Relaxed point defects in Ag2HfMgO4 (P2/m)

Each is one defect in a periodic cell, named by the atoms that it adds and removes. Nearby atoms may have rearranged, and its site needn't be the most stable one. Unless it was free, the lattice is the bulk crystal's, which may come from another functional.

N in place of one O atom (Ag16Hf8Mg8NO31, charge +1, atomic moments summing to 1.5 μB), loosely relaxed in r2SCAN:
64
Lattice="-3.6174 6.3984 -6.235 -3.6174 -6.3984 -6.235 -10.8679 0 -0.0049" pbc="T T T"
N -15.245 1.587 -10.65
O -15.377 -1.578 -10.377
O -9.933 -1.597 -10.372
O -12.715 0.046 -10.356
O -7.247 -0.02 -10.381
O -9.91 1.6 -10.389
Hf -13.573 -1.611 -9.385
Mg -10.833 -0.013 -9.363
Hf -8.129 1.596 -9.392
Mg -5.445 -3.21 -9.336
Hf -8.156 -1.611 -9.345
Mg -5.469 -0.107 -9.242
Hf -13.454 1.596 -9.167
Mg -5.472 3.306 -9.24
O -6.284 1.6 -8.396
O -14.449 -3.194 -8.332
O -9.039 -3.207 -8.321
O -11.813 -1.588 -8.331
O -6.39 -1.643 -8.288
O -14.476 0.008 -8.335
O -8.994 0.012 -8.33
O -11.701 1.597 -8.275
O -14.48 3.179 -8.334
O -8.993 3.181 -8.332
Ag -11.764 -4.806 -6.368
Ag -9.046 -0.002 -6.252
Ag -6.31 1.599 -6.277
Ag -9.041 3.197 -6.255
Ag -9.072 -6.377 -6.216
Ag -6.341 -4.797 -6.239
Ag -9.061 -3.216 -6.224
Ag -3.629 -3.181 -6.236
Ag -11.786 -1.599 -6.239
Ag -6.349 -1.626 -6.211
Ag -3.635 -0.001 -6.228
Ag -11.75 1.598 -6.194
Ag -3.636 3.197 -6.226
Ag -11.787 4.794 -6.24
Ag -6.351 4.822 -6.212
Ag -3.627 6.377 -6.241
O -9.107 -0.006 -4.171
O -6.305 1.597 -4.181
O -9.103 3.205 -4.177
O -9.103 -3.25 -4.126
O -3.634 -3.174 -4.141
O -11.762 -1.625 -4.14
O -6.318 -1.604 -4.134
O -3.662 -0.001 -4.145
O -11.767 1.599 -4.131
O -3.665 3.197 -4.14
Hf -9.957 -1.599 -3.151
Mg -7.25 -0.002 -3.152
Mg -7.25 3.198 -3.155
Mg -7.218 -3.19 -3.129
Hf -4.542 -1.582 -3.107
Mg -1.829 0.008 -3.102
Hf -9.985 1.602 -3.138
Hf -4.543 1.592 -3.114
O -8.18 1.598 -2.156
O -8.199 -1.617 -2.096
O -2.773 -1.556 -2.051
O -10.83 -0.01 -2.103
O -5.426 0.002 -2.073
O -2.762 1.599 -2.084

N in place of one O atom (Ag16Hf8Mg8NO31, charge +3, atomic moments summing to 1.6 μB), loosely relaxed in r2SCAN:
64
Lattice="-3.6174 6.3984 -6.235 -3.6174 -6.3984 -6.235 -10.8679 0 -0.0049" pbc="T T T"
N -6.594 0.634 -10.716
O -16.277 1.199 -10.689
O -9.829 -1.6 -10.378
O -12.715 0.083 -10.36
O -9.828 1.579 -10.404
O -15.38 -1.562 -10.328
Hf -13.554 -1.619 -9.402
Mg -10.76 -0.037 -9.432
Hf -8.152 1.727 -9.266
Mg -5.499 3.314 -9.2
Hf -8.235 -1.78 -9.142
Hf -13.296 1.584 -9.072
Mg -5.367 -0.125 -8.942
O -11.765 -1.583 -8.373
O -8.889 0.01 -8.398
O -14.495 3.099 -8.381
O -9.088 -3.289 -8.254
O -14.418 -3.203 -8.331
O -6.397 -1.631 -8.279
O -14.389 0.027 -8.298
O -11.566 1.588 -8.257
O -6.315 1.586 -8.297
O -9.019 3.23 -8.294
Ag -11.88 -4.887 -6.403
Ag -11.767 -1.66 -6.277
Ag -8.986 -0.001 -6.285
Ag -9.094 -6.355 -6.216
Ag -6.275 -4.81 -6.249
Ag -9.106 -3.311 -6.176
Ag -3.643 -3.108 -6.223
Ag -6.365 -1.621 -6.18
Ag -14.418 0.014 -6.209
Ag -11.702 1.598 -6.182
Ag -6.321 1.615 -6.216
Ag -9.04 3.218 -6.231
Ag -3.663 3.206 -6.234
Ag -11.817 4.77 -6.21
Ag -6.276 4.848 -6.207
O -11.779 -1.705 -4.181
O -9.117 -0.038 -4.204
O -6.3 1.601 -4.16
O -9.101 3.198 -4.179
O -9.078 -3.315 -4.109
O -3.66 -3.125 -4.104
O -6.324 -1.585 -4.113
O -3.646 -0.009 -4.14
O -11.789 1.604 -4.138
O -3.685 3.243 -4.113
Hf -9.974 -1.631 -3.208
Hf -9.992 1.579 -3.171
Hf -4.519 1.555 -3.155
Mg -7.272 3.159 -3.17
Mg -7.196 -3.148 -3.147
Hf -4.543 -1.552 -3.085
Mg -7.264 -0.006 -3.137
Mg -1.825 -0.001 -3.116
Mg -1.812 3.191 -3.111
O -10.868 -0.06 -2.176
O -8.179 1.584 -2.197
O -8.251 -1.644 -2.08
O -5.426 0.029 -2.063
O -2.766 1.616 -2.081
O -2.771 -1.541 -2.032
Ag -10.791 0.102 -0.129

N in place of one O atom (Ag16Hf8Mg8NO31, atomic moments summing to 0.8 μB), loosely relaxed in r2SCAN:
64
Lattice="-3.6174 6.3984 -6.235 -3.6174 -6.3984 -6.235 -10.8679 0 -0.0049" pbc="T T T"
Ag -12.672 0.001 -12.463
N -7.324 0.004 -10.506
O -15.341 -1.601 -10.389
O -9.928 -1.605 -10.377
O -12.698 0.003 -10.378
O -15.342 1.604 -10.387
O -9.929 1.604 -10.378
Hf -13.568 -1.605 -9.351
Mg -16.253 0 -9.375
Hf -13.568 1.608 -9.351
Hf -8.15 -1.605 -9.343
Mg -10.863 0.001 -9.338
Hf -8.152 1.607 -9.345
O -14.453 -3.201 -8.32
O -9.033 -3.23 -8.315
O -11.791 -1.603 -8.32
O -6.362 -1.576 -8.347
O -14.434 0 -8.319
O -9.026 0 -8.316
O -11.79 1.608 -8.322
O -6.364 1.579 -8.348
O -14.453 3.2 -8.32
O -9.033 3.227 -8.314
Ag -11.761 -4.797 -6.244
Ag -6.317 -4.798 -6.228
Ag -9.055 -3.204 -6.235
Ag -3.614 -3.192 -6.226
Ag -11.762 -1.601 -6.235
Ag -6.338 -1.583 -6.249
Ag -9.054 0 -6.237
Ag -3.616 0 -6.227
Ag -11.762 1.604 -6.236
Ag -6.339 1.586 -6.25
Ag -14.478 3.194 -6.23
Ag -9.058 3.207 -6.234
Ag -11.76 4.799 -6.246
Ag -6.317 4.796 -6.228
O -9.081 -3.196 -4.153
O -11.741 -1.6 -4.152
O -6.301 -1.592 -4.157
O -9.09 0.004 -4.155
O -11.742 1.603 -4.151
O -6.301 1.594 -4.158
O -9.082 3.201 -4.151
O -3.657 -3.179 -4.135
O -3.648 0.002 -4.144
O -3.656 3.185 -4.134
Mg -12.676 -3.197 -3.131
Mg -7.241 -3.189 -3.117
Hf -9.959 -1.602 -3.125
Hf -4.529 -1.591 -3.106
Mg -12.679 0.001 -3.129
Mg -7.242 0.002 -3.127
Hf -9.959 1.604 -3.124
Hf -4.529 1.592 -3.108
Mg -12.676 3.198 -3.131
Mg -7.241 3.191 -3.117
O -8.182 -1.593 -2.097
O -2.74 -1.599 -2.076
O -10.833 -0.001 -2.105
O -5.407 0 -2.076
O -8.181 1.597 -2.096
O -2.74 1.6 -2.076
Ag -0.056 0.006 -0.03

N in place of one O atom (Ag16Hf8Mg8NO31, charge +2, atomic moments summing to 0.9 μB), loosely relaxed in r2SCAN:
64
Lattice="-3.6174 6.3984 -6.235 -3.6174 -6.3984 -6.235 -10.8679 0 -0.0049" pbc="T T T"
N -7.947 0.262 -10.603
O -9.204 0.983 -10.646
O -10.003 -1.676 -10.353
O -15.367 -1.537 -10.353
O -12.646 -0.014 -10.4
O -15.321 1.591 -10.378
Hf -8.232 -1.654 -9.36
Hf -13.504 1.613 -9.406
Mg -10.903 -3.236 -9.317
Hf -13.563 -1.6 -9.343
Mg -10.874 -0.13 -9.27
Mg -16.132 0.021 -9.241
Hf -8.047 1.671 -8.948
O -11.63 1.62 -8.463
O -6.419 -1.462 -8.427
O -14.485 -3.175 -8.313
O -9.025 -3.202 -8.298
O -11.816 -1.634 -8.279
O -14.338 0.045 -8.302
O -9.037 -0.014 -8.261
O -6.219 1.556 -8.269
O -14.395 3.184 -8.344
O -9.11 3.255 -8.303
Ag -6.143 -4.904 -6.379
Ag -14.508 -6.325 -6.282
Ag -6.365 -1.563 -6.282
Ag -11.71 1.613 -6.316
Ag -14.476 3.214 -6.262
Ag -11.799 -4.809 -6.222
Ag -9.026 -3.181 -6.219
Ag -3.614 -3.21 -6.185
Ag -11.787 -1.624 -6.211
Ag -14.416 0.024 -6.238
Ag -9.075 -0.006 -6.193
Ag -6.3 1.581 -6.167
Ag -9.105 3.241 -6.203
Ag -6.398 4.737 -6.226
Ag -11.819 4.891 -6.189
O -6.337 -1.632 -4.163
O -3.668 0.011 -4.167
O -11.746 1.629 -4.208
O -3.698 3.225 -4.171
O -3.68 -3.289 -4.058
O -9.038 -3.141 -4.14
O -11.775 -1.598 -4.139
O -9.099 0.024 -4.138
O -6.343 1.592 -4.106
O -9.107 3.204 -4.13
Hf -4.521 -1.59 -3.194
Mg -12.692 0.019 -3.165
Mg -12.695 3.243 -3.181
Mg -12.64 -3.188 -3.131
Hf -9.995 -1.56 -3.132
Mg -7.274 0.032 -3.086
Hf -10.001 1.613 -3.118
Hf -4.553 1.596 -3.124
Mg -7.321 -2.992 -2.944
O -2.747 1.649 -2.162
O -2.786 -1.622 -2.087
O -10.876 0.011 -2.111
O -5.391 -0.016 -2.102
O -8.227 1.608 -2.059
O -8.246 -1.5 -2.027
Ag -5.409 -0.013 -0.017

N in place of one O atom (Ag32Hf16Mg16NO63, charge -1), relaxed in r2SCAN:
128
Lattice="9.0514 -6.3984 6.2375 9.0514 6.3984 6.2375 -3.633 0 12.4651" pbc="T T T"
N -0.038 0.001 1.982
O 2.779 -1.621 2.085
O 2.78 1.623 2.085
Hf 4.526 -1.599 3.133
Mg 1.793 0 3.077
Hf 4.527 1.6 3.132
O 3.648 0 4.15
Ag 6.333 -4.795 6.247
Ag 3.627 -3.203 6.248
Ag 6.336 -1.596 6.249
Ag -1.803 0.001 6.202
Ag 3.602 0.001 6.237
Ag 6.337 1.597 6.249
Ag 3.627 3.204 6.248
Ag 6.334 4.796 6.247
Ag 9.045 0 6.256
O 6.316 -4.77 8.337
O 3.578 -3.198 8.334
O 9.03 -3.155 8.317
O 0.932 -1.6 8.316
O 6.357 -1.589 8.335
O 11.807 -1.594 8.334
O -1.849 0.001 8.295
O 3.576 0.001 8.326
O 9.008 0.001 8.34
O 0.932 1.602 8.316
O 6.357 1.592 8.335
O 11.806 1.596 8.335
O 3.578 3.199 8.333
O 9.03 3.156 8.317
O 6.315 4.773 8.337
Hf 8.176 4.845 9.25
Hf 8.176 -4.844 9.251
Mg -0.008 0 9.336
Mg 5.436 -3.2 9.372
Mg 10.857 -3.197 9.362
Hf 2.705 -1.6 9.354
Hf 8.135 -1.614 9.382
Hf 13.58 -1.6 9.367
Mg 5.427 0 9.357
Mg 10.853 0 9.359
Hf 2.705 1.6 9.354
Hf 8.135 1.615 9.382
Hf 13.58 1.6 9.367
Mg 5.436 3.201 9.372
Mg 10.857 3.197 9.362
O 9.925 -4.779 10.376
O 7.263 -3.191 10.387
O 12.711 -3.196 10.399
O 4.478 -1.597 10.388
O 9.933 -1.591 10.393
O 1.827 0 10.385
O 7.259 0 10.399
O 12.71 0 10.394
O 4.478 1.595 10.388
O 9.932 1.589 10.393
O 7.263 3.191 10.387
O 12.712 3.195 10.399
O 9.924 4.777 10.377
Ag 4.515 -4.797 12.476
Ag 9.951 -4.784 12.457
Ag 1.795 -3.194 12.476
Ag 7.241 -3.203 12.459
Ag 4.515 -1.597 12.477
Ag 9.956 -1.597 12.479
Ag 1.793 0 12.475
Ag 7.234 0.001 12.48
Ag 12.68 0 12.483
Ag -0.917 1.599 12.459
Ag 4.516 1.598 12.476
Ag 9.957 1.597 12.479
Ag 1.794 3.194 12.476
Ag 7.241 3.204 12.459
Ag 4.516 4.798 12.476
Ag 9.951 4.785 12.458
O 7.201 -3.191 14.547
O 7.201 3.192 14.547
O 4.541 -4.793 14.559
O 1.774 -3.199 14.564
O 4.548 -1.595 14.567
O 9.979 -1.597 14.569
O 1.775 0 14.566
O 7.2 0 14.565
O 12.628 0.001 14.569
O 4.548 1.597 14.567
O 9.979 1.599 14.57
O 1.774 3.2 14.564
O 4.541 4.795 14.559
Hf 6.33 -4.8 15.571
Mg 3.612 -3.2 15.595
Mg 9.043 -3.2 15.583
Hf 6.327 -1.603 15.593
Hf 11.762 -1.599 15.597
Mg 3.613 0 15.599
Mg 9.043 0 15.594
Mg 14.492 0 15.6
Hf 6.327 1.603 15.593
Hf 11.762 1.6 15.597
Mg 3.612 3.2 15.595
Mg 9.043 3.2 15.583
Hf 6.331 4.8 15.571
O 8.107 -4.802 16.6
O 5.46 -3.206 16.612
O 10.88 -3.201 16.626
O 2.683 -1.602 16.622
O 8.107 -1.603 16.619
O 13.526 -1.598 16.634
O 5.461 0 16.628
O 10.881 0 16.628
O 16.336 0 16.601
O 2.682 1.6 16.622
O 8.107 1.601 16.619
O 13.526 1.596 16.634
O 5.461 3.206 16.612
O 10.88 3.201 16.626
O 8.107 4.8 16.6
Ag 5.422 -3.213 18.701
Ag 8.134 -1.602 18.711
Ag 10.851 0 18.713
Ag 8.134 1.602 18.711
Ag 5.421 3.213 18.7
Ag 8.135 4.799 18.696
O 10.821 0 20.798
Mg 12.664 0 21.828
O 14.514 0 22.823
O 11.729 -1.598 22.855
O 11.729 1.597 22.854
Ag 14.473 0 24.91
